Relaxed crystal structures

Ni(OH)3·H2O (Pc), relaxed in r2SCAN+U+rVV10:
{"group": "Pc", "cell": {"a": 5.964, "b": 4.652, "c": 5.605, "beta": 124.05}, "sites": [["Ni", "2a", 0, 0.7519, 0], ["O", "2a", 0.1621, 0.547, 0.8355], ["O", "2a", 0.8356, 0.0381, 0.6539], ["O", "2a", 0.3118, 1.001, 0.1927], ["O", "2a", 0.6904, 0.5211, 0.7942], ["H", "2a", 0.3337, 0.4712, 0.9996], ["H", "2a", 0.7836, 0.1999, 0.7291], ["H", "2a", 0.4902, 0.9553, 0.3694], ["H", "2a", 0.2523, 0.1788, 0.2479], ["H", "2a", 0.6544, 0.4762, 0.939]]}

Ga(OH)3·H2O (Pc), no spin, relaxed in r2SCAN+U+rVV10:
{"group": "Pc", "cell": {"a": 6.165, "b": 4.692, "c": 5.618, "beta": 124.99}, "sites": [["Ga", "2a", 0, 0.7451, 0], ["O", "2a", 0.1663, 0.5412, 0.8262], ["O", "2a", 0.8574, 0.0331, 0.6901], ["O", "2a", 0.3313, 0.9887, 0.2174], ["O", "2a", 0.6867, 0.5148, 0.7883], ["H", "2a", 0.3412, 0.4757, 0.9903], ["H", "2a", 0.7934, 0.1922, 0.751], ["H", "2a", 0.5053, 0.949, 0.3982], ["H", "2a", 0.2732, 0.1715, 0.2563], ["H", "2a", 0.6417, 0.4821, 0.9254]]}

Ni(OH)4 (Aea2), relaxed in r2SCAN+U+rVV10:
{"group": "Aea2", "cell": {"a": 4.314, "b": 10.36, "c": 5.266}, "sites": [["Ni", "4a", 0, 0, 0], ["O", "8b", 0.2343, 0.1487, -0.0221], ["O", "8b", 0.7374, 0.0779, 0.7535], ["H", "8b", 0.2773, 0.1817, 0.1482], ["H", "8b", 0.5631, 0.1132, 0.8653]]}

Ni(OH)3·H2O (C2), relaxed in r2SCAN+U+rVV10:
{"group": "C2", "cell": {"a": 10.738, "b": 5.476, "c": 4.654, "beta": 95.41}, "sites": [["Ni", "2a", 0, -0.0101, 0], ["Ni", "2b", 0, 0.5, 0.5], ["O", "4c", 0.1646, 1.0181, 0.798], ["O", "4c", 0.1488, 0.4882, 0.7443], ["O", "4c", 0.074, 0.7441, 0.2907], ["O", "4c", 0.07, 0.2639, 0.2695], ["H", "4c", 0.1661, 0.1972, 0.7495], ["H", "4c", 0.2372, 0.9954, 0.9388], ["H", "4c", 0.2108, 0.5563, 0.6284], ["H", "4c", 0.108, 0.8488, 0.4492], ["H", "4c", 0.1002, 0.3751, 0.1288]]}

Ni(OH)3·H2O (Pc), relaxed in r2SCAN:
{"group": "Pc", "cell": {"a": 6.027, "b": 4.664, "c": 5.603, "beta": 124.15}, "sites": [["Ni", "2a", 0, 0.7518, 0], ["O", "2a", 0.1592, 0.5481, 0.833], ["O", "2a", 0.8407, 0.0389, 0.6575], ["O", "2a", 0.3111, 0.9979, 0.1954], ["O", "2a", 0.6924, 0.5252, 0.7919], ["H", "2a", 0.3288, 0.4705, 0.9957], ["H", "2a", 0.7888, 0.2, 0.732], ["H", "2a", 0.4864, 0.9504, 0.3717], ["H", "2a", 0.2527, 0.1756, 0.2495], ["H", "2a", 0.6563, 0.4804, 0.9362]]}
